Relaxed structures: P63/mcm Nb5N6(0001) on Cmce Ga(100)

3 cells of Nb5N6(0001) on 2 of Ga(100), with [01-10] along [01-1]; the film is strained by −0.4% and −3.0% in the plane and +1.4% along its normal. The learned potential PET-MAD placed the film on the substrate, for up to three pairs of terminations. DFT then relaxed up to 6 Å on each side of the interface, with the rest of the substrate held and the rest of the film rigid, and the same atoms of each slab alone.

The interface (48 Ga, 54 N and 45 Nb atoms), relaxed in r2SCAN+rVV10:
147
Lattice="4.4828 7.5639 0 -4.4828 7.5639 0 0 0 43.2" pbc="T T F"
Ga -0.219 2.523 7.378
Ga 0.223 5.031 7.385
Ga -2.021 6.302 7.384
Ga 2.462 6.302 7.384
Ga -2.462 8.813 7.384
Ga 2.021 8.813 7.384
Ga -0.219 10.086 7.378
Ga 0.223 12.595 7.385
Ga 0.451 1.16 9.635
Ga -2.688 4.936 9.641
Ga 1.794 4.936 9.641
Ga -0.444 6.408 9.631
Ga 0.451 8.724 9.635
Ga -1.79 10.186 9.631
Ga 2.692 10.186 9.631
Ga -0.444 13.972 9.631
Ga -0.377 2.603 11.852
Ga 0.377 4.961 11.852
Ga -1.864 6.385 11.852
Ga 2.619 6.385 11.852
Ga -2.619 8.743 11.852
Ga 1.864 8.743 11.852
Ga -0.377 10.167 11.852
Ga 0.377 12.525 11.852
Ga 0.333 1.189 14.008
Ga -2.587 4.931 14.038
Ga 1.941 4.989 14.048
Ga -0.33 6.372 14.005
Ga 2.547 10.137 14.035
Ga -1.897 10.19 14.038
Ga 0.328 8.736 14.084
Ga -0.33 13.957 14.083
Ga -0.516 2.631 16.203
Ga 0.509 4.867 16.2
Ga -1.881 6.372 16.162
Ga -2.596 8.744 16.175
Ga -0.437 10.187 16.308
Ga 0.429 12.504 16.323
Ga 2.703 6.399 16.381
Ga 1.758 8.706 16.369
Ga 0.241 1.107 18.131
Ga -0.191 6.46 18.087
Ga -2.361 5.057 18.635
Ga 2.503 10.116 18.61
Ga 1.946 5.052 18.706
Ga 0.208 8.935 18.688
Ga -2.129 10.083 18.656
Ga -0.223 13.767 18.679
Nb -0.189 1.314 20.73
Nb -0.192 6.342 20.713
Nb -0.183 11.41 20.669
N -0.202 2.957 21.734
N -1.621 5.53 21.747
N 1.255 5.55 21.738
N -0.2 7.983 21.741
N -3.219 8.073 21.749
N 2.857 8.051 21.74
N -1.604 10.583 21.719
N 1.244 10.609 21.722
N -0.199 13.033 21.742
Nb 2.755 4.691 23.048
Nb -0.172 4.635 23.073
Nb -1.731 7.213 23.06
Nb 1.341 7.241 23.064
Nb -0.172 9.682 23.053
Nb 2.746 9.738 23.056
Nb -3.141 9.764 23.063
Nb 1.334 12.284 23.06
Nb -0.172 14.723 23.071
N -0.208 2.979 24.413
N -1.667 5.516 24.41
N 1.299 5.519 24.404
N -3.188 8.046 24.406
N -0.207 8.029 24.413
N 2.82 8.041 24.408
N -1.661 10.559 24.4
N 1.293 10.564 24.398
N -0.207 13.066 24.415
Nb -0.177 1.302 25.634
Nb -0.176 6.343 25.631
Nb -0.174 11.385 25.625
Nb -1.712 3.83 25.663
Nb 2.77 6.348 25.665
Nb -1.706 8.873 25.664
N -0.227 4.684 26.942
N -1.649 7.201 26.945
N 1.298 7.153 26.94
N 4.256 7.205 26.942
N -3.185 9.674 26.94
N -0.227 9.726 26.942
N 2.834 9.723 26.945
N -1.649 12.244 26.945
N 1.298 12.195 26.94
Nb -0.16 3.002 28.284
Nb -1.721 5.517 28.282
Nb 1.304 5.465 28.282
Nb -3.178 7.986 28.282
Nb -0.16 8.044 28.284
Nb 2.761 8.039 28.282
Nb 1.304 10.507 28.282
Nb -1.721 10.56 28.282
Nb -0.16 13.087 28.284
N -0.228 4.684 29.622
N -1.648 7.203 29.621
N 1.298 7.15 29.625
N 4.255 7.206 29.622
N -3.185 9.671 29.625
N -0.228 9.727 29.622
N 2.834 9.724 29.621
N -1.648 12.245 29.621
N 1.298 12.193 29.625
Nb -0.186 1.308 30.925
Nb -1.693 3.828 30.923
Nb 2.79 6.349 30.923
Nb -0.186 6.351 30.925
Nb -1.693 8.871 30.923
Nb -0.186 11.393 30.925
N -0.211 2.98 32.219
N -1.665 5.518 32.218
N 1.299 5.536 32.214
N -0.211 8.022 32.219
N 2.818 8.039 32.218
N -3.184 8.057 32.214
N -1.665 10.56 32.218
N 1.299 10.579 32.214
N -0.211 13.065 32.219
Nb -0.175 4.641 33.538
Nb 2.753 4.687 33.547
Nb -1.729 7.208 33.547
Nb 1.334 7.234 33.546
Nb -0.175 9.684 33.538
Nb 2.754 9.729 33.547
Nb -3.149 9.756 33.546
Nb 1.334 12.277 33.546
Nb -0.175 14.727 33.538
N -0.197 2.954 34.914
N -1.629 5.53 34.914
N 1.26 5.548 34.911
N -0.197 7.996 34.914
N -3.222 8.069 34.911
N 2.853 8.051 34.914
N -1.629 10.572 34.914
N 1.26 10.591 34.911
N -0.197 13.039 34.914
Nb -0.189 1.309 35.831
Nb -0.189 6.352 35.831
Nb -0.189 11.394 35.831

The strained slab of P63/mcm Nb5N6(0001) alone (54 N and 45 Nb atoms), relaxed in r2SCAN+rVV10:
99
Lattice="4.4828 7.5639 0 -4.4828 7.5639 0 0 0 28.8" pbc="T T F"
Nb -0.195 1.309 6.871
Nb -0.195 6.352 6.871
Nb -0.195 11.395 6.871
N -0.208 2.961 7.804
N -1.636 5.528 7.806
N 1.258 5.548 7.808
N -0.208 8.004 7.804
N 2.846 8.049 7.806
N -3.225 8.069 7.808
N -1.637 10.571 7.806
N 1.258 10.59 7.807
N -0.208 13.046 7.804
Nb -0.177 4.633 9.171
Nb 2.742 4.695 9.162
Nb -1.74 7.216 9.162
Nb 1.338 7.243 9.168
Nb -0.177 9.676 9.171
Nb 2.742 9.737 9.162
Nb -3.145 9.765 9.168
Nb 1.338 12.286 9.168
Nb -0.177 14.719 9.171
N -0.215 2.971 10.507
N -1.659 5.514 10.501
N 1.286 5.528 10.497
N -3.197 8.049 10.497
N -0.215 8.014 10.507
N 2.824 8.035 10.501
N -1.658 10.557 10.501
N 1.286 10.57 10.497
N -0.215 13.057 10.507
Nb -0.177 1.292 11.758
Nb -1.715 3.823 11.791
Nb -0.177 6.335 11.758
Nb 2.768 6.344 11.791
Nb -1.715 8.865 11.791
Nb -0.177 11.377 11.758
N -0.229 4.684 13.06
N -1.651 7.201 13.062
N 1.295 7.152 13.058
N 4.253 7.205 13.06
N -3.187 9.674 13.058
N -0.229 9.726 13.06
N 2.832 9.723 13.062
N -1.651 12.244 13.062
N 1.295 12.195 13.058
Nb -0.162 3.002 14.401
Nb -1.724 5.517 14.4
Nb 1.302 5.465 14.4
Nb -3.181 7.986 14.4
Nb -0.162 8.044 14.401
Nb 2.759 8.039 14.4
Nb 1.302 10.507 14.4
Nb -1.724 10.56 14.4
Nb -0.162 13.087 14.401
N -0.231 4.685 15.739
N -1.651 7.203 15.738
N 1.296 7.15 15.743
N 4.252 7.206 15.739
N -3.187 9.671 15.743
N -0.231 9.727 15.739
N 2.832 9.724 15.738
N -1.651 12.245 15.738
N 1.296 12.193 15.743
Nb -0.188 1.308 17.043
Nb -1.696 3.828 17.041
Nb 2.787 6.349 17.041
Nb -0.188 6.351 17.043
Nb -1.696 8.871 17.041
Nb -0.188 11.393 17.043
N -0.213 2.98 18.337
N -1.667 5.518 18.336
N 1.296 5.536 18.332
N -0.213 8.022 18.337
N 2.815 8.039 18.336
N -3.186 8.057 18.332
N -1.667 10.56 18.336
N 1.296 10.579 18.332
N -0.213 13.065 18.337
Nb -0.177 4.641 19.656
Nb 2.751 4.687 19.664
Nb -1.732 7.208 19.664
Nb 1.332 7.234 19.664
Nb -0.177 9.684 19.656
Nb 2.751 9.729 19.664
Nb -3.151 9.756 19.664
Nb 1.332 12.277 19.664
Nb -0.177 14.727 19.656
N -0.2 2.954 21.032
N -1.632 5.53 21.031
N 1.258 5.548 21.029
N -0.2 7.996 21.032
N -3.225 8.069 21.029
N 2.851 8.051 21.031
N -1.632 10.572 21.031
N 1.258 10.591 21.029
N -0.2 13.039 21.032
Nb -0.192 1.309 21.948
Nb -0.191 6.352 21.948
Nb -0.192 11.394 21.948
